Relaxed structures: P4/nmm BaHI(001) on P-4m2 AlInP2(112) [zincblende (110)]

6 cells of BaHI(001) on 3 of AlInP2(112), with [100] along [20-1]; the film is strained by +4.1% and −1.9% in the plane and −0.9% along its normal. The learned potential PET-MAD placed the film on the substrate, for up to three pairs of terminations. DFT then relaxed up to 6 Å on each side of the interface, with the rest of the substrate held and the rest of the film rigid, and the same atoms of each slab alone.

The interface (27 Al, 36 Ba, 36 H, 36 I, 27 In and 54 P atoms), relaxed in r2SCAN+rVV10:
216
Lattice="5.6563 8.0216 0 -11.3126 8.0216 0 0 0 53.76" pbc="T T F"
P -7.132 5.844 6.89
P -1.476 5.844 6.89
P -7.132 13.866 6.89
P -1.676 2.04 7.052
P -7.332 10.062 7.052
P -1.676 10.062 7.052
Al -0.423 3.911 7.615
In -6.048 7.989 7.569
In -0.392 7.989 7.569
In 5.264 7.989 7.569
Al -6.079 11.933 7.615
Al -0.423 11.933 7.615
P -4.262 3.85 9.091
P 1.394 3.851 9.091
In -2.831 5.938 9.065
In 2.826 5.938 9.065
Al -8.498 9.967 9.113
Al -2.841 9.967 9.113
Al 2.815 9.967 9.113
P -4.262 11.872 9.091
In -2.831 13.959 9.065
P -9.89 8.043 9.284
P -4.234 8.043 9.284
P 1.422 8.043 9.284
P -1.431 1.855 11.066
P -7.088 9.877 11.066
P -1.431 9.877 11.066
In -0.025 3.963 11.209
P -7.113 6.053 11.236
P -1.456 6.053 11.236
P 4.2 6.053 11.236
Al -5.672 7.956 11.2
Al -0.015 7.956 11.2
In -5.681 11.985 11.209
In -0.025 11.985 11.209
Al -5.671 15.978 11.2
P -9.899 7.875 13.091
P -4.242 7.875 13.091
P 1.414 7.875 13.091
Al -2.828 5.96 13.181
Al 2.828 5.96 13.181
In -8.485 9.971 13.181
In -2.828 9.971 13.181
In 2.828 9.971 13.181
Al -2.828 13.982 13.181
P -4.242 4.045 13.271
P 1.414 4.045 13.271
P -4.242 12.067 13.271
P -7.07 5.881 15.096
P -1.414 5.881 15.096
P -7.07 13.903 15.096
Al 0 3.966 15.186
In -5.656 7.977 15.186
In 0 7.977 15.186
Al -5.656 11.988 15.186
Al 0 11.988 15.186
In -5.656 15.999 15.186
P -1.414 2.051 15.276
P -7.07 10.073 15.276
P -1.414 10.073 15.276
P -4.242 3.887 17.101
P 1.414 3.887 17.101
P -4.242 11.908 17.101
In -2.828 5.983 17.191
In 2.828 5.983 17.191
Al -8.485 9.993 17.191
Al -2.828 9.994 17.191
Al 2.828 9.993 17.191
In -2.828 14.004 17.191
P -9.899 8.079 17.281
P -4.242 8.079 17.281
P 1.414 8.079 17.281
P -1.456 1.881 19.134
In -0.012 3.962 19.176
Al -5.668 8.017 19.175
Al -0.007 8.006 19.195
Al 5.644 8.008 19.183
P -7.122 9.907 19.153
P -1.469 9.896 19.162
In -5.677 11.982 19.175
In -0.033 11.976 19.156
P -7.068 6.08 19.274
P -1.413 6.078 19.289
P 4.239 6.08 19.293
P -9.893 7.907 21.101
P -4.229 7.922 21.096
P 1.399 7.902 21.14
P -4.237 4.076 21.24
Al -2.842 5.994 21.212
Al 2.849 6.021 21.248
Al -2.841 14.014 21.19
P 1.429 4.099 21.287
In -8.486 9.999 21.341
In 2.834 9.988 21.306
P -4.253 12.092 21.294
In -2.799 10.009 21.375
Al -0.435 4.03 22.695
Al -0.381 12.059 22.71
In -6.042 7.944 22.82
Al -6.073 12.045 22.769
In -0.343 7.917 22.975
In 5.4 7.959 22.973
P -7.366 5.866 23.241
P -1.742 5.856 23.286
P 3.993 5.906 23.309
P -1.44 2.091 23.429
P -7.112 10.094 23.519
P -1.384 10.139 23.527
I -10.433 8.249 26.052
I 0.078 7.162 26.29
I -3.959 9.704 26.392
I -2.988 3.123 26.579
I -7.662 12.403 26.649
I -6.634 5.729 26.667
Ba 0.362 3.724 27.727
Ba -3.369 6.433 27.745
Ba 3.241 7.762 27.715
Ba -7.184 9.072 27.702
Ba -0.594 10.4 27.704
Ba -4.333 13.068 27.75
H -0.974 1.696 28.996
H -1.444 5.134 29.01
H 1.747 5.758 29.046
H -8.647 7.103 29.021
H -1.953 8.397 29.01
H 1.308 9.055 29.035
H -9.14 10.321 28.998
H -2.482 11.707 29.035
H -6.173 14.484 29.026
H -4.805 4.404 29.111
H -5.269 7.769 29.056
H -5.745 11.071 29.074
Ba -2.932 3.062 30.307
Ba -6.694 5.741 30.319
Ba -3.872 9.736 30.34
Ba -7.646 12.418 30.309
Ba -0.084 7.09 30.38
Ba -10.465 8.402 30.419
I 0.375 3.731 31.616
I -3.396 6.404 31.616
I 3.203 7.742 31.616
I -7.167 9.078 31.616
I -0.568 10.415 31.616
I -4.339 13.089 31.616
I -2.925 3.06 34.059
I -6.695 5.734 34.059
I -0.096 7.071 34.059
I -10.466 8.407 34.059
I -3.867 9.745 34.059
I -7.638 12.418 34.059
Ba 0.375 3.729 35.33
Ba -3.396 6.402 35.33
Ba 3.203 7.739 35.33
Ba -7.167 9.076 35.33
Ba -0.568 10.413 35.33
Ba -4.339 13.087 35.33
H -1.509 5.067 36.649
H -5.28 7.741 36.649
H 1.319 9.077 36.649
H -9.051 10.414 36.649
H -2.452 11.751 36.649
H -6.223 14.425 36.649
H -1.042 1.726 36.654
H -4.813 4.4 36.654
H 1.786 5.737 36.654
H -8.584 7.074 36.654
H -1.985 8.411 36.654
H -5.756 11.085 36.654
Ba -2.925 3.062 37.974
Ba -6.696 5.736 37.974
Ba -0.097 7.073 37.974
Ba -10.467 8.41 37.974
Ba -3.868 9.747 37.974
Ba -7.639 12.421 37.974
I 0.375 3.731 39.245
I -3.396 6.404 39.245
I 3.203 7.742 39.245
I -7.167 9.078 39.245
I -0.568 10.415 39.245
I -4.339 13.089 39.245
I -2.925 3.06 41.689
I -6.695 5.734 41.689
I -0.096 7.071 41.689
I -10.466 8.407 41.689
I -3.867 9.745 41.689
I -7.638 12.418 41.689
Ba 0.369 3.73 42.931
Ba -3.402 6.404 42.931
Ba 3.197 7.741 42.931
Ba -7.172 9.078 42.931
Ba -0.573 10.415 42.931
Ba -4.344 13.088 42.931
H -1.041 1.728 44.244
H -4.812 4.402 44.244
H -1.517 5.066 44.238
H 1.787 5.739 44.244
H -8.583 7.075 44.244
H -5.288 7.739 44.238
H -1.984 8.412 44.244
H 1.311 9.076 44.238
H -9.059 10.413 44.238
H -5.755 11.086 44.244
H -2.46 11.75 44.238
H -6.231 14.424 44.238
Ba -2.924 3.066 45.526
Ba -6.695 5.739 45.526
Ba -0.096 7.076 45.526
Ba -10.466 8.413 45.526
Ba -3.867 9.75 45.526
Ba -7.638 12.424 45.526
I 0.378 3.735 46.908
I -3.392 6.408 46.908
I 3.206 7.745 46.908
I -7.163 9.082 46.908
I -0.564 10.419 46.908
I -4.335 13.093 46.908

The strained slab of P4/nmm BaHI(001) alone (36 Ba, 36 H and 36 I atoms), relaxed in r2SCAN+rVV10:
108
Lattice="5.6563 8.0216 0 -11.3126 8.0216 0 0 0 33.6" pbc="T T F"
I -2.94 3.067 6.558
I -6.712 5.743 6.555
I -0.112 7.077 6.556
I -10.482 8.415 6.559
I -3.883 9.752 6.558
I -7.654 12.427 6.56
Ba 0.359 3.736 7.908
Ba -3.412 6.409 7.904
Ba 3.187 7.746 7.907
Ba -7.182 9.083 7.907
Ba -0.583 10.419 7.906
Ba -4.353 13.095 7.906
H -1.055 1.729 9.205
H -4.826 4.402 9.204
H -1.528 5.072 9.196
H 1.773 5.74 9.204
H -8.596 7.075 9.204
H -5.298 7.746 9.196
H -1.997 8.413 9.204
H 1.301 9.083 9.196
H -9.068 10.42 9.197
H -5.768 11.087 9.204
H -2.468 11.758 9.196
H -6.24 14.431 9.196
Ba -2.94 3.066 10.494
Ba -6.711 5.739 10.495
Ba -0.112 7.077 10.495
Ba -10.481 8.413 10.493
Ba -3.882 9.75 10.492
Ba -7.652 12.425 10.493
I 0.361 3.733 11.761
I -3.409 6.407 11.761
I 3.19 7.744 11.761
I -7.18 9.081 11.761
I -0.581 10.418 11.761
I -4.352 13.092 11.761
I -2.938 3.062 14.204
I -6.709 5.736 14.204
I -0.11 7.073 14.204
I -10.48 8.41 14.204
I -3.881 9.747 14.204
I -7.652 12.421 14.204
Ba 0.361 3.731 15.475
Ba -3.409 6.405 15.475
Ba 3.189 7.742 15.475
Ba -7.18 9.079 15.475
Ba -0.581 10.416 15.475
Ba -4.352 13.089 15.475
H -1.056 1.729 16.8
H -4.827 4.402 16.8
H -1.523 5.069 16.794
H 1.772 5.739 16.8
H -8.598 7.076 16.8
H -5.294 7.743 16.794
H -1.999 8.413 16.8
H 1.305 9.08 16.794
H -9.065 10.417 16.794
H -5.77 11.087 16.8
H -2.466 11.754 16.794
H -6.236 14.428 16.794
Ba -2.939 3.064 18.119
Ba -6.71 5.738 18.119
Ba -0.111 7.075 18.119
Ba -10.481 8.412 18.119
Ba -3.882 9.749 18.119
Ba -7.653 12.423 18.119
I 0.361 3.733 19.39
I -3.409 6.407 19.39
I 3.19 7.744 19.39
I -7.18 9.081 19.39
I -0.581 10.418 19.39
I -4.352 13.092 19.39
I -2.938 3.062 21.834
I -6.709 5.736 21.834
I -0.11 7.073 21.834
I -10.48 8.41 21.834
I -3.881 9.747 21.834
I -7.652 12.421 21.834
Ba 0.356 3.732 23.076
Ba -3.415 6.406 23.076
Ba 3.184 7.743 23.076
Ba -7.186 9.08 23.076
Ba -0.587 10.417 23.076
Ba -4.358 13.091 23.076
H -1.055 1.73 24.389
H -4.826 4.404 24.389
H -1.53 5.068 24.383
H 1.773 5.741 24.389
H -8.597 7.078 24.389
H -5.301 7.742 24.383
H -1.998 8.415 24.389
H 1.298 9.079 24.383
H -9.072 10.416 24.383
H -5.768 11.089 24.389
H -2.473 11.753 24.383
H -6.244 14.426 24.383
Ba -2.938 3.068 25.671
Ba -6.709 5.742 25.671
Ba -0.11 7.079 25.671
Ba -10.479 8.416 25.671
Ba -3.88 9.752 25.671
Ba -7.651 12.426 25.671
I 0.365 3.737 27.053
I -3.406 6.411 27.053
I 3.193 7.748 27.053
I -7.177 9.085 27.053
I -0.578 10.421 27.053
I -4.349 13.095 27.053
